Relaxed structures from a DFT study of these cases:
- an O vacancy near the interface of amorphous SiO2 on amorphous InGaZnO4 (model 2)
- an O vacancy with added NH near the interface of amorphous SiO2 on amorphous InGaZnO4 (model 2)

They can include metastable forms and reference structures, such as a clean host or a free molecule. Learned potentials proposed many of the starting structures, and made any amorphous part.

A periodic cell (Ga20HIn20NO149Si35Zn20), relaxed in r2SCAN:
246
Lattice="11 0 0 0 11 0 0 0 26.7144" pbc="T T T"
O 6.977 1.445 0.147
In 8.4 5.787 0.101
In 10.988 9.026 0.07
Zn 9.016 1.146 0.229
O 3.513 9.055 0.151
O 7.24 3.95 0.531
Zn 10.712 3.504 0.617
O 6.714 6.917 0.752
O 6.787 9.49 0.913
Zn 5.891 0.184 1.008
O 9.736 10.534 0.993
Ga 2.533 10.521 1.108
Zn 2.656 7.565 1.243
O 9.72 7.79 1.288
Zn 2.336 2.551 1.726
O 3.95 6.243 1.694
O 4.215 0.046 1.801
O 9.519 2.397 1.783
O 1.427 9.175 1.815
O 0.997 4.071 2.022
O 9.06 5.318 2.102
O 1.607 0.849 2.157
In 8.479 9.213 2.265
Zn 10.543 0.721 2.448
Zn 10.692 6.541 2.358
In 7.872 3.428 2.579
In 5.712 6.656 2.595
O 1.473 6.831 2.938
O 3.523 3.331 2.954
In 2.824 5.244 3.192
O 6.573 1.986 3.341
O 7.455 7.634 3.469
Ga 4.534 10.259 3.472
O 8.912 10.804 3.535
Ga 1.597 8.585 3.642
O 6.73 5.061 3.653
O 3.5 8.756 3.718
In 0.039 3.605 3.802
Ga 8.472 5.972 3.844
O 6.333 10.176 3.765
Zn 4.794 2.395 4.018
Zn 1.886 0.82 4.26
O 0.135 1.631 4.25
Ga 7.33 0.657 4.415
O 9.115 4.054 4.394
O 4.421 6.262 4.422
O 10.052 6.723 4.423
O 3.824 0.63 4.486
O 0.88 10.007 4.622
O 1.518 4.638 5.075
Zn 6.852 8.673 5.127
Zn 10.056 0.087 5.151
Ga 5.704 5.144 5.341
Ga 3.685 7.718 5.456
O 1.754 7.773 5.547
O 8.593 1.328 5.634
O 4.535 3.642 5.594
O 4.996 9.012 5.975
Ga 2.734 3.614 6.134
In 0.217 6.328 6.128
O 8.283 9.553 6.11
O 6.132 0.964 6.22
O 6.625 6.734 6.155
O 2.337 1.794 6.303
In 8.986 3.233 6.393
O 7.003 4.224 6.423
In 4.253 0.09 6.508
Ga 1.054 9.471 6.471
O 10.947 10.962 6.937
O 3.927 6.669 7.026
O 9.517 5.291 7.096
Zn 7.806 0.365 7.273
Zn 6.099 2.68 7.266
O 2.654 9.886 7.258
Ga 0.847 1.48 7.421
O 10.845 3.011 7.382
Ga 7.706 5.786 7.352
Zn 5.52 7.731 7.495
O 10.851 8.315 7.474
Ga 9.033 8.839 7.591
O 2.752 4.124 7.89
O 7.995 2.247 8.097
O 1.009 6.085 8.207
Ga 2.922 5.958 8.366
O 8.267 7.369 8.386
O 4.371 0.618 8.58
Zn 10.921 4.494 8.637
O 8.329 10.116 8.787
Zn 3.276 2.51 8.855
O 5.346 3.058 8.997
O 1.583 1.468 9.112
O 7.125 5.283 9.096
O 5.39 8.706 9.066
In 3.525 9.698 9.154
Ga 0.632 7.794 9.262
O 2.545 7.751 9.534
Ga 8.526 2.675 9.776
O 4.131 5.753 9.797
Ga 8.707 6.163 9.844
Ga 5.603 4.623 9.939
Zn 9.792 10.596 10.008
O 9.432 4.359 10.066
O 0.43 9.544 10.076
O 9.897 1.518 10.204
In 6.992 8.936 10.328
In 5.184 1.345 10.442
O 10.38 7.001 10.382
Ga 0.625 2.03 10.561
O 3.583 2.67 10.821
O 7.269 2.119 11.04
O 0.884 3.826 11.008
O 3.499 10.617 11.034
Ga 3.764 7.068 11.119
O 7.912 7.159 11.188
O 6.057 10.618 11.316
O 8.699 9.778 11.519
Ga 2.635 3.925 11.684
In 1.586 10.137 11.707
O 5.817 4.699 11.768
O 5.363 7.827 11.872
O 0.898 1.083 12.103
Zn 10.166 4.501 12.053
O 2.956 5.705 12.242
In 9.674 8.027 12.218
O 2.765 8.297 12.227
In 7.603 0.422 12.427
Zn 7.022 3.388 12.637
In 4.458 9.64 12.715
In 6.846 6.28 12.785
O 10.85 6.278 13.009
N 8.363 4.685 13.212
Zn 1.629 7.048 13.158
O 0.337 9.014 13.269
O 2.694 3.386 13.449
O 6.192 1.856 13.48
O 8.967 0.722 13.844
O 10.475 3.337 13.805
O 2.443 10.499 13.777
In 1.09 2.025 13.922
H 10.569 6.13 13.929
O 8.306 7.603 13.856
In 3.6 5.038 14.228
O 5.646 10.473 14.169
O 5.37 6.203 14.398
Si 1.152 9.83 14.457
Si 9.206 4.041 14.564
Si 5.661 0.985 14.75
O 0.185 0.039 14.975
Si 9.544 0.027 15.144
O 2.253 6.466 15.055
O 4.213 1.506 15.271
Si 8.228 8.141 15.379
O 8.985 9.55 15.417
O 8.223 3.124 15.481
O 4.078 8.227 15.569
O 9.87 5.073 15.699
Si 5.358 7.235 15.681
O 1.469 8.868 15.708
O 1.721 2.425 15.782
O 6.651 8.156 15.772
O 6.659 1.118 16.039
Si 2.581 7.746 16.023
Si 3.245 2.404 16.178
O 3.954 3.979 16.159
O 9.271 0.9 16.467
Si 8.002 1.892 16.503
O 8.906 7.266 16.541
O 5.144 6.236 16.941
Si 9.43 5.842 17.07
Si 4.693 4.766 17.431
O 2.61 7.524 17.607
O 3.261 1.976 17.725
O 5.948 3.919 17.906
O 8.286 5.053 17.897
O 7.975 2.414 18.032
O 10.602 6.155 18.144
O 0.811 0.791 18.407
Si 7.437 3.841 18.54
O 3.649 4.871 18.633
Si 2.076 1.784 18.804
Si 2.615 7.933 19.175
O 9.899 9.793 19.239
O 1.439 3.195 19.268
O 3.025 9.472 19.435
Si 10.899 0.061 19.551
Si 10.891 6.556 19.697
O 1.161 7.547 19.741
O 2.922 1.09 20.004
O 3.676 7.064 20.012
Si 3.825 5.471 20.139
O 7.42 3.889 20.151
O 9.971 1.15 20.338
O 9.721 7.439 20.413
O 0.166 5.166 20.505
Si 2.589 10.601 20.527
Si 9.32 9.003 20.585
O 0.992 10.498 20.621
Si 1.295 4.006 20.663
O 5.292 5.248 20.697
O 2.693 4.752 21.03
O 7.728 9.06 20.951
Si 6.512 4.459 21.373
Si 9.423 0.604 21.775
O 1.017 2.887 21.796
O 9.849 9.992 21.819
O 7.8 0.553 21.867
O 3.217 10.449 21.979
O 5.867 3.26 22.242
Si 7.27 10.028 22.206
O 7.337 5.487 22.27
O 5.68 9.888 22.311
O 10.057 1.532 22.929
Si 4.424 10.609 23.018
Si 0.478 2.278 23.184
O 4.88 1.114 23.368
O 9.615 4.992 23.414
O 8.814 7.415 23.373
Si 8.259 5.891 23.533
Si 5.308 2.642 23.608
O 7.87 9.757 23.698
O 1.393 1.225 24.031
O 3.951 3.37 24.181
O 0.476 3.489 24.239
O 0.933 6.017 24.287
Si 8.876 8.679 24.386
O 3.914 9.927 24.381
Si 10.775 4.901 24.51
O 6.462 2.831 24.745
O 3.205 7.367 24.802
O 10.319 9.17 24.842
O 7.555 5.652 24.937
Si 2.052 6.386 25.396
Si 3.997 8.668 25.379
O 5.576 8.314 25.462
Si 1.207 1.272 25.658
Si 3.462 3.531 25.714
O 8.154 8.211 25.791
O 2.758 4.971 25.911
O 10.231 4.912 26.059
O 10.782 1.829 26.195
O 2.376 2.374 26.255
O 1.536 10.813 26.263
Si 6.368 2.909 26.367
O 1.298 7.152 26.603
Si 6.734 8.261 26.554
O 4.762 3.182 26.663

A periodic cell (Ga20HIn20NO149Si35Zn20), relaxed in r2SCAN:
246
Lattice="11 0 0 0 11 0 0 0 26.7144" pbc="T T T"
In 8.402 5.788 0.102
In 10.991 9.029 0.072
Zn 9.025 1.154 0.239
O 6.986 1.45 0.16
O 3.521 9.047 0.161
O 7.246 3.953 0.543
Zn 10.725 3.512 0.62
O 6.708 6.91 0.749
O 6.796 9.487 0.911
Zn 5.9 0.18 1.002
O 9.743 10.54 0.997
Ga 2.542 10.516 1.113
Zn 2.659 7.558 1.247
O 9.725 7.801 1.296
Zn 2.352 2.543 1.73
O 3.954 6.234 1.692
O 4.226 0.045 1.8
O 9.537 2.404 1.792
O 1.435 9.172 1.818
O 1.018 4.068 2.02
O 9.076 5.322 2.102
O 1.622 0.844 2.164
In 8.484 9.225 2.271
Zn 10.7 6.555 2.363
Zn 10.561 0.721 2.452
In 7.889 3.43 2.588
In 5.716 6.654 2.595
O 1.483 6.829 2.944
O 3.532 3.32 2.966
In 2.832 5.237 3.189
O 6.597 1.99 3.358
O 7.463 7.634 3.46
Ga 4.558 10.254 3.467
O 8.931 10.813 3.541
O 6.746 5.061 3.644
Ga 1.623 8.585 3.643
O 3.529 8.747 3.707
In 0.053 3.603 3.798
Ga 8.485 5.978 3.841
O 6.359 10.181 3.757
Zn 4.813 2.386 4.021
Zn 1.913 0.827 4.272
O 0.152 1.631 4.251
Ga 7.354 0.66 4.432
O 9.138 4.065 4.405
O 4.431 6.25 4.419
O 10.059 6.735 4.428
O 3.856 0.619 4.493
O 0.911 10.009 4.621
O 1.536 4.638 5.074
Zn 6.878 8.674 5.117
Zn 10.077 0.084 5.152
Ga 5.724 5.136 5.331
Ga 3.711 7.708 5.457
O 1.786 7.774 5.545
O 8.624 1.337 5.65
O 4.562 3.636 5.596
O 5.024 9.005 5.964
Ga 2.757 3.61 6.127
In 0.241 6.333 6.117
O 6.642 6.724 6.13
O 8.304 9.561 6.094
O 6.17 0.96 6.226
O 2.353 1.792 6.27
In 9.022 3.239 6.409
O 7.036 4.221 6.407
In 4.299 0.066 6.511
Ga 1.082 9.476 6.466
O 10.974 10.963 6.931
O 3.963 6.666 7.034
O 9.545 5.303 7.12
Zn 7.851 0.387 7.288
Zn 6.14 2.684 7.256
Ga 7.728 5.787 7.329
O 2.685 9.878 7.262
Ga 0.881 1.477 7.405
O 10.882 3.013 7.396
O 10.858 8.313 7.439
Zn 5.558 7.737 7.489
Ga 9.039 8.832 7.576
O 2.787 4.102 7.888
O 8.035 2.271 8.133
O 1.053 6.093 8.18
Ga 2.953 5.937 8.359
O 8.198 7.395 8.364
O 4.431 0.61 8.581
Zn 10.972 4.505 8.635
O 8.358 10.124 8.776
Zn 3.335 2.491 8.853
O 5.386 3.076 8.982
O 1.669 1.414 9.07
O 7.188 5.231 9.075
O 5.409 8.721 9.053
Ga 0.644 7.814 9.223
In 3.537 9.709 9.17
O 2.554 7.747 9.555
Ga 8.608 2.699 9.809
O 4.125 5.734 9.82
Ga 8.706 6.167 9.825
Ga 5.636 4.649 9.917
O 0.472 9.568 10.029
Zn 9.815 10.587 10.008
O 9.513 4.382 10.148
O 9.976 1.515 10.151
O 10.318 7.067 10.247
In 7.028 8.942 10.289
In 5.309 1.355 10.399
Ga 0.715 1.976 10.511
O 3.682 2.586 10.834
O 1.099 3.785 10.834
O 7.352 2.146 11.088
Ga 3.654 7.076 11.134
O 3.463 10.569 11.055
O 7.858 7.104 11.189
O 6.077 10.618 11.295
O 8.715 9.749 11.504
Ga 2.807 3.901 11.659
O 5.847 4.722 11.747
In 1.546 10.091 11.732
Zn 10.714 4.662 11.89
O 5.264 7.861 11.861
O 0.903 1.079 12.091
O 2.951 5.679 12.249
In 9.637 7.966 12.237
O 2.676 8.257 12.297
In 7.601 0.388 12.45
Zn 6.981 3.411 12.667
In 4.384 9.652 12.745
H 8.742 5.217 12.808
In 6.617 6.423 12.786
O 10.742 6.288 12.852
Zn 1.431 7.048 13.201
O 0.286 9.049 13.313
O 2.662 3.387 13.429
O 6.186 1.86 13.476
N 8.134 4.783 13.501
O 10.425 3.447 13.644
O 8.118 7.686 13.796
O 2.425 10.5 13.8
O 8.95 0.68 13.874
In 1.021 2.064 13.886
O 5.616 10.488 14.164
In 3.451 5.079 14.279
O 5.24 6.246 14.437
Si 1.126 9.854 14.488
Si 9.26 4.066 14.626
Si 5.627 1.003 14.745
O 0.163 0.072 15
O 2.162 6.513 15.095
O 4.174 1.531 15.246
Si 9.523 10.974 15.173
O 8.299 3.041 15.441
Si 8.163 8.111 15.354
O 8.995 9.482 15.428
O 1.666 2.471 15.74
Si 5.289 7.256 15.738
O 4.018 8.259 15.655
O 9.964 4.927 15.836
O 6.603 8.153 15.829
O 1.425 8.921 15.765
O 6.614 1.146 16.039
Si 2.511 7.776 16.072
Si 3.189 2.414 16.152
O 3.897 3.99 16.169
O 8.863 7.146 16.424
O 9.207 0.808 16.512
Si 7.99 1.864 16.502
O 5.088 6.239 16.984
Si 9.434 5.806 17.093
Si 4.659 4.755 17.444
O 3.189 1.957 17.689
O 2.525 7.517 17.652
O 5.933 3.911 17.874
O 8.274 5.054 17.936
O 7.965 2.417 18.018
O 10.563 6.219 18.177
O 0.762 0.788 18.42
Si 7.412 3.833 18.537
O 3.637 4.829 18.665
Si 2.033 1.778 18.798
Si 2.575 7.924 19.218
O 1.407 3.192 19.269
O 9.878 9.781 19.272
O 2.993 9.462 19.473
Si 10.863 0.062 19.575
Si 10.858 6.562 19.74
O 1.136 7.54 19.823
O 2.902 1.089 19.985
O 3.658 7.047 20.017
O 7.372 3.865 20.147
Si 3.8 5.455 20.16
O 9.929 1.146 20.36
O 0.123 5.15 20.512
O 9.689 7.436 20.466
Si 2.564 10.613 20.542
Si 9.295 9.002 20.621
O 0.966 10.522 20.646
Si 1.261 3.997 20.668
O 5.261 5.239 20.738
O 2.653 4.75 21.044
O 7.702 9.066 20.976
Si 6.493 4.445 21.383
Si 9.396 0.605 21.804
O 0.99 2.871 21.796
O 7.774 0.554 21.906
O 9.826 9.994 21.851
O 3.199 10.488 21.993
Si 7.245 10.027 22.235
O 5.864 3.241 22.256
O 7.34 5.468 22.268
O 5.654 9.886 22.331
O 10.04 1.531 22.954
Si 4.404 10.615 23.038
Si 0.466 2.272 23.194
O 4.877 1.108 23.411
O 9.621 4.994 23.413
O 8.804 7.41 23.374
Si 8.258 5.882 23.532
Si 5.309 2.638 23.628
O 7.848 9.746 23.723
O 1.387 1.221 24.037
O 3.954 3.376 24.194
O 0.479 3.489 24.242
O 0.939 6.015 24.29
Si 8.87 8.671 24.392
O 3.886 9.917 24.389
Si 10.778 4.902 24.511
O 6.465 2.833 24.76
O 3.216 7.352 24.816
O 10.312 9.167 24.845
O 7.556 5.639 24.937
Si 2.054 6.38 25.405
Si 3.999 8.661 25.387
O 5.581 8.326 25.46
Si 1.21 1.268 25.665
Si 3.464 3.53 25.727
O 8.159 8.189 25.799
O 2.751 4.964 25.927
O 10.234 4.914 26.061
O 10.79 1.833 26.203
O 2.384 2.365 26.261
O 1.538 10.809 26.269
Si 6.373 2.913 26.382
O 1.298 7.153 26.607
Si 6.737 8.256 26.556
O 4.765 3.183 26.677

A periodic cell (Ga20HIn20NO149Si35Zn20), relaxed in r2SCAN:
246
Lattice="11 0 0 0 11 0 0 0 26.7144" pbc="T T T"
In 8.402 5.786 0.096
In 10.993 9.034 0.07
Zn 9.015 1.157 0.235
O 6.976 1.451 0.176
O 3.528 9.059 0.167
O 7.236 3.959 0.542
Zn 10.72 3.511 0.617
O 6.716 6.914 0.747
O 6.801 9.492 0.908
Zn 5.894 0.177 1.025
O 9.741 10.545 0.99
Ga 2.535 10.529 1.114
Zn 2.659 7.576 1.255
O 9.725 7.806 1.293
Zn 2.336 2.552 1.738
O 3.95 6.244 1.69
O 4.213 0.061 1.81
O 9.525 2.411 1.786
O 1.427 9.185 1.817
O 1.002 4.081 2.023
O 9.068 5.329 2.097
O 1.607 0.852 2.166
In 8.488 9.23 2.265
Zn 10.552 0.732 2.446
Zn 10.697 6.554 2.354
In 7.879 3.44 2.584
In 5.708 6.669 2.588
O 1.475 6.841 2.941
O 3.512 3.33 2.976
In 2.82 5.25 3.187
O 6.578 2.005 3.349
O 7.454 7.648 3.452
Ga 4.534 10.267 3.479
O 8.918 10.829 3.528
O 6.731 5.075 3.636
Ga 1.604 8.597 3.643
O 3.509 8.756 3.7
O 6.339 10.199 3.747
In 0.037 3.62 3.8
Ga 8.473 5.992 3.832
Zn 4.797 2.394 4.023
O 0.134 1.648 4.249
Zn 1.891 0.842 4.276
Ga 7.342 0.672 4.412
O 9.119 4.081 4.399
O 4.407 6.262 4.421
O 10.05 6.745 4.417
O 3.831 0.634 4.502
O 0.891 10.024 4.619
Zn 10.056 0.108 5.148
O 1.518 4.654 5.075
Zn 6.852 8.69 5.104
Ga 5.705 5.149 5.317
Ga 3.689 7.722 5.456
O 1.768 7.788 5.542
O 8.598 1.364 5.632
O 4.546 3.646 5.597
O 4.996 9.028 5.948
Ga 2.737 3.621 6.121
In 0.223 6.345 6.115
O 6.61 6.751 6.105
O 8.284 9.591 6.064
O 6.137 0.982 6.231
O 2.319 1.81 6.282
In 8.992 3.268 6.405
O 7.012 4.247 6.403
In 4.271 0.087 6.523
Ga 1.062 9.499 6.463
O 10.951 10.987 6.93
O 9.509 5.343 7.113
O 3.934 6.702 7.053
Zn 7.821 0.418 7.265
Zn 6.103 2.713 7.25
Ga 7.692 5.826 7.313
O 2.662 9.89 7.271
Ga 0.836 1.516 7.415
O 10.849 3.061 7.391
O 10.836 8.319 7.407
Zn 5.538 7.763 7.478
Ga 9.026 8.857 7.537
O 2.79 4.118 7.88
O 8 2.287 8.115
O 1.034 6.103 8.197
O 8.159 7.444 8.334
Ga 2.938 5.936 8.365
O 4.366 0.659 8.597
Zn 10.89 4.543 8.672
O 8.358 10.163 8.739
Zn 3.284 2.502 8.854
O 5.39 3.095 8.998
O 5.397 8.804 9.004
O 1.588 1.49 9.093
O 7.093 5.322 9.052
Ga 0.601 7.812 9.203
In 3.513 9.739 9.179
O 2.514 7.778 9.597
Ga 8.55 2.718 9.796
Ga 8.645 6.189 9.808
Ga 5.596 4.665 9.933
O 4.086 5.752 9.853
O 0.449 9.576 9.957
Zn 9.812 10.61 9.988
O 9.415 4.403 10.097
O 9.905 1.53 10.174
O 10.251 7.099 10.216
In 7.046 9.04 10.192
In 5.269 1.417 10.418
Ga 0.631 2.023 10.554
O 3.645 2.694 10.807
O 0.918 3.816 10.993
O 7.327 2.17 11.107
Ga 3.539 7.103 11.141
O 7.799 7.193 11.134
O 3.404 10.591 11.069
O 6.051 10.661 11.265
O 8.702 9.761 11.484
Ga 2.657 3.909 11.685
In 1.475 10.062 11.696
O 5.957 4.74 11.764
O 5.145 7.935 11.787
O 0.892 1.032 12.05
Zn 10.358 4.544 12.169
In 9.631 7.942 12.208
O 2.94 5.678 12.29
In 7.597 0.4 12.434
O 2.624 8.291 12.386
In 6.467 6.564 12.615
Zn 7.104 3.453 12.719
In 4.34 9.704 12.729
O 10.763 6.317 12.849
Zn 1.462 6.94 13.233
O 0.205 9.124 13.243
O 2.795 3.3 13.42
O 6.243 1.897 13.515
N 8.613 4.457 13.456
H 8.478 5.446 13.655
O 10.689 3.073 13.831
O 8.101 7.397 13.781
In 1.335 1.792 13.926
O 2.289 10.632 13.866
O 8.746 0.373 14.047
O 5.604 10.499 14.117
In 3.541 4.978 14.284
O 5.314 6.195 14.39
Si 1.032 9.815 14.482
Si 5.655 0.999 14.74
Si 9.547 3.738 14.752
O 2.237 6.379 15.116
O 0.066 10.942 15.146
O 4.186 1.481 15.236
Si 8.167 7.856 15.344
Si 9.447 10.7 15.289
O 9.152 9.114 15.445
O 8.562 2.782 15.619
O 4.036 8.214 15.561
O 1.42 8.77 15.636
Si 5.317 7.228 15.681
O 1.769 2.44 15.797
O 6.62 8.145 15.762
O 10.166 4.754 15.893
Si 2.548 7.699 16.02
O 6.569 1.125 16.077
Si 3.284 2.379 16.213
O 4.036 3.928 16.184
O 8.652 6.745 16.388
Si 8.001 1.641 16.614
O 9.029 0.401 16.679
O 5.124 6.231 16.938
Si 9.537 5.61 17.116
Si 4.782 4.736 17.438
O 2.583 7.54 17.611
O 3.306 1.923 17.75
O 6.108 3.973 17.85
O 7.907 2.191 18.13
O 8.588 4.743 18.089
O 10.61 6.301 18.118
O 0.827 0.782 18.418
Si 7.512 3.673 18.608
O 3.751 4.787 18.653
Si 2.1 1.765 18.817
Si 2.634 7.93 19.18
O 1.471 3.187 19.258
O 9.91 9.783 19.26
O 3.053 9.465 19.454
Si 10.911 0.052 19.56
Si 10.908 6.587 19.696
O 1.196 7.551 19.789
O 2.928 1.082 20.035
O 3.721 7.041 19.958
Si 3.865 5.453 20.134
O 7.379 3.746 20.208
O 9.99 1.147 20.346
O 0.17 5.161 20.446
O 9.745 7.446 20.45
Si 2.599 10.587 20.546
Si 1.307 4.013 20.643
Si 9.333 9.007 20.612
O 1.002 10.481 20.626
O 5.32 5.25 20.73
O 2.7 4.77 21.011
O 7.739 9.067 20.971
Si 6.511 4.415 21.402
Si 9.436 0.613 21.786
O 1.024 2.911 21.793
O 9.861 10.002 21.841
O 7.813 0.561 21.883
O 3.218 10.433 22
Si 7.28 10.038 22.223
O 5.828 3.254 22.282
O 7.375 5.442 22.264
O 5.688 9.903 22.327
O 10.071 1.551 22.932
Si 4.423 10.603 23.038
Si 0.495 2.294 23.184
O 4.86 1.107 23.408
O 9.646 5 23.411
O 8.806 7.411 23.367
Si 8.278 5.878 23.528
Si 5.284 2.635 23.647
O 7.878 9.759 23.713
O 1.402 1.234 24.034
O 3.932 3.369 24.214
O 0.502 3.498 24.247
O 0.952 6.026 24.296
Si 8.882 8.671 24.386
O 3.91 9.916 24.395
Si 10.796 4.909 24.516
O 6.445 2.825 24.774
O 3.223 7.356 24.828
O 10.328 9.156 24.84
O 7.57 5.633 24.93
Si 2.059 6.389 25.418
Si 4.008 8.664 25.397
O 5.588 8.32 25.463
Si 1.206 1.275 25.661
Si 3.452 3.534 25.748
O 8.166 8.194 25.792
O 2.748 4.972 25.947
O 10.243 4.919 26.061
O 10.78 1.834 26.192
O 2.369 2.373 26.278
O 1.538 10.816 26.266
Si 6.36 2.91 26.395
O 1.3 7.163 26.615
Si 6.746 8.26 26.554
O 4.754 3.184 26.695

A periodic cell (Ga20HIn20NO149Si35Zn20, charge +1, net moment 1 μB), relaxed in r2SCAN:
246
Lattice="11 0 0 0 11 0 0 0 26.7144" pbc="T T T"
O 4.749 3.189 0.013
In 0.002 9.039 0.038
In 8.428 5.814 0.089
Zn 9.025 1.17 0.227
O 6.994 1.479 0.188
O 3.539 9.048 0.158
Zn 10.746 3.517 0.598
O 7.236 3.988 0.559
O 6.717 6.922 0.736
O 6.807 9.498 0.89
Zn 5.894 0.176 0.954
O 9.751 10.55 0.971
Ga 2.55 10.519 1.093
Zn 2.674 7.569 1.24
O 9.738 7.807 1.265
Zn 2.361 2.546 1.728
O 3.964 6.237 1.69
O 4.232 0.062 1.779
O 9.563 2.424 1.794
O 1.445 9.18 1.808
O 1.036 4.088 2.005
O 9.1 5.344 2.087
O 1.628 0.843 2.153
In 8.503 9.235 2.234
Zn 10.73 6.572 2.321
Zn 10.58 0.725 2.42
In 7.908 3.459 2.567
In 5.727 6.674 2.575
O 3.486 3.303 3.036
O 1.494 6.843 2.954
In 2.834 5.244 3.169
O 6.618 2.024 3.349
O 7.474 7.66 3.434
Ga 4.572 10.267 3.441
O 8.955 10.824 3.511
O 6.763 5.091 3.635
Ga 1.646 8.607 3.623
O 3.553 8.753 3.69
O 6.372 10.202 3.743
In 0.058 3.603 3.763
Ga 8.506 6.016 3.808
Zn 4.84 2.391 4.011
Zn 1.935 0.845 4.234
O 0.169 1.642 4.246
Ga 7.388 0.673 4.37
O 9.155 4.101 4.383
O 4.434 6.258 4.426
O 10.068 6.789 4.406
O 3.875 0.626 4.474
O 0.936 10.026 4.612
Zn 10.095 0.107 5.123
O 1.542 4.657 5.064
Zn 6.888 8.699 5.088
Ga 5.746 5.164 5.307
Ga 3.733 7.721 5.449
O 1.817 7.801 5.547
O 8.625 1.359 5.612
O 4.609 3.643 5.605
O 5.026 9.033 5.953
Ga 2.784 3.613 6.071
In 0.28 6.354 6.051
O 6.653 6.787 6.11
O 8.314 9.605 6.059
O 6.161 1.003 6.229
O 2.374 1.801 6.238
In 9.003 3.268 6.357
O 7.053 4.281 6.407
Ga 1.114 9.502 6.447
In 4.307 0.091 6.493
O 10.977 10.974 6.917
O 9.558 5.36 7.074
O 3.984 6.706 7.072
Zn 7.835 0.44 7.239
Zn 6.114 2.74 7.217
Ga 0.883 1.506 7.346
O 10.877 3.038 7.306
Ga 7.747 5.859 7.287
O 2.696 9.92 7.275
O 10.898 8.341 7.439
Zn 5.57 7.79 7.479
Ga 9.101 8.91 7.515
O 2.832 4.091 7.841
O 8.025 2.319 8.102
O 1.093 6.122 8.166
Ga 2.978 5.892 8.341
O 8.27 7.482 8.341
Zn 10.928 4.554 8.484
O 4.434 0.671 8.586
O 8.412 10.205 8.726
Zn 3.347 2.486 8.819
O 1.652 1.469 9.019
O 5.471 3.111 9.006
O 7.082 5.429 9.037
O 5.44 8.828 9.015
Ga 0.656 7.828 9.2
In 3.544 9.771 9.171
O 2.556 7.81 9.606
Ga 8.599 2.748 9.77
Ga 8.647 6.253 9.783
Ga 5.63 4.695 9.914
O 4.029 5.667 9.911
Zn 9.889 10.673 9.943
O 9.45 4.466 10.008
O 9.981 1.593 10.082
O 0.446 9.539 10.055
In 7.114 9.102 10.153
O 10.386 6.96 10.271
In 5.331 1.419 10.396
Ga 0.707 2.1 10.437
O 1.119 3.922 10.705
O 3.706 2.674 10.794
O 7.42 2.195 11.141
Ga 3.511 7.147 11.15
O 3.425 10.643 11.055
O 7.856 7.257 11.151
O 6.114 10.679 11.293
Zn 10.863 5.218 11.371
O 8.771 9.834 11.46
Ga 2.81 4.024 11.563
O 5.155 7.908 11.746
O 6.041 4.766 11.751
In 1.497 10.151 11.763
O 0.906 1.145 11.954
O 2.857 5.778 12.28
In 9.591 8.039 12.29
O 2.643 8.394 12.413
In 7.689 0.439 12.457
In 6.477 6.591 12.641
In 4.433 9.71 12.625
Zn 7.056 3.427 12.729
O 10.707 6.334 12.876
O 2.739 3.419 13.308
Zn 1.392 7.134 13.311
O 0.202 9.094 13.33
O 6.299 1.837 13.549
H 8.938 5.218 13.502
In 1.316 1.916 13.832
N 8.474 4.348 13.792
O 8.12 7.328 13.816
O 10.429 2.822 13.906
O 2.051 10.83 13.914
O 5.405 10.49 14.184
O 8.409 10.865 14.211
In 3.403 5.056 14.309
O 5.243 6.215 14.381
Si 0.901 9.92 14.586
Si 5.553 0.992 14.746
Si 9.505 3.516 14.99
O 4.098 1.621 15.115
O 2.143 6.504 15.114
O 10.819 10.894 15.275
Si 8.159 7.668 15.421
Si 9.261 10.453 15.473
O 4.031 8.237 15.608
O 1.71 2.648 15.686
Si 5.285 7.223 15.699
O 9.224 8.838 15.686
O 1.456 8.921 15.71
O 8.482 2.574 15.793
O 6.629 8.08 15.778
O 6.364 1.087 16.147
O 10.199 4.535 16.053
Si 2.527 7.788 16.061
Si 3.205 2.467 16.151
O 3.985 3.994 16.186
O 8.517 6.422 16.363
O 8.74 0.153 16.828
Si 7.804 1.46 16.76
O 5.093 6.241 16.962
Si 9.498 5.446 17.21
Si 4.771 4.744 17.454
O 3.184 1.908 17.648
O 2.541 7.544 17.636
O 6.116 3.979 17.808
O 10.509 6.285 18.149
O 8.63 4.533 18.201
O 7.71 2.038 18.258
O 0.751 0.788 18.409
Si 7.434 3.57 18.669
O 3.771 4.755 18.692
Si 2.034 1.767 18.778
O 1.428 3.194 19.236
Si 2.582 7.927 19.21
O 9.893 9.767 19.283
O 3.008 9.457 19.485
Si 10.866 0.056 19.578
Si 10.851 6.575 19.726
O 1.136 7.542 19.793
O 2.911 1.089 19.959
O 3.665 7.027 19.974
O 7.263 3.7 20.25
Si 3.83 5.445 20.168
O 9.933 1.145 20.356
O 0.126 5.145 20.459
O 9.696 7.436 20.482
Si 2.575 10.621 20.54
Si 1.266 3.996 20.638
Si 9.3 9.002 20.634
O 0.978 10.53 20.644
O 5.269 5.281 20.81
O 2.653 4.752 21.017
O 7.705 9.074 20.98
Si 6.448 4.408 21.451
Si 9.401 0.611 21.805
O 0.993 2.877 21.774
O 7.779 0.564 21.91
O 9.833 10 21.857
O 3.204 10.527 21.992
Si 7.244 10.039 22.235
O 5.765 3.238 22.313
O 7.361 5.412 22.286
O 5.653 9.905 22.332
O 10.053 1.54 22.949
Si 4.397 10.611 23.051
Si 0.482 2.279 23.18
O 9.65 5.005 23.405
O 8.791 7.408 23.355
O 4.864 1.085 23.501
Si 8.276 5.872 23.53
Si 5.262 2.626 23.69
O 7.848 9.749 23.721
O 1.399 1.227 24.032
O 3.909 3.363 24.244
O 0.503 3.492 24.234
O 0.962 6.018 24.293
Si 8.874 8.669 24.371
O 3.852 9.874 24.368
Si 10.801 4.904 24.504
O 6.435 2.856 24.796
O 3.246 7.311 24.847
O 10.322 9.158 24.816
O 7.581 5.631 24.939
Si 2.058 6.37 25.426
O 5.597 8.34 25.442
Si 4.008 8.643 25.383
Si 1.205 1.264 25.656
Si 3.444 3.527 25.776
O 8.175 8.188 25.787
O 2.722 4.953 25.986
O 10.254 4.919 26.053
O 10.785 1.833 26.19
O 2.372 2.35 26.295
O 1.532 10.802 26.259
Si 6.361 2.937 26.414
Si 6.75 8.263 26.536
O 1.3 7.162 26.615
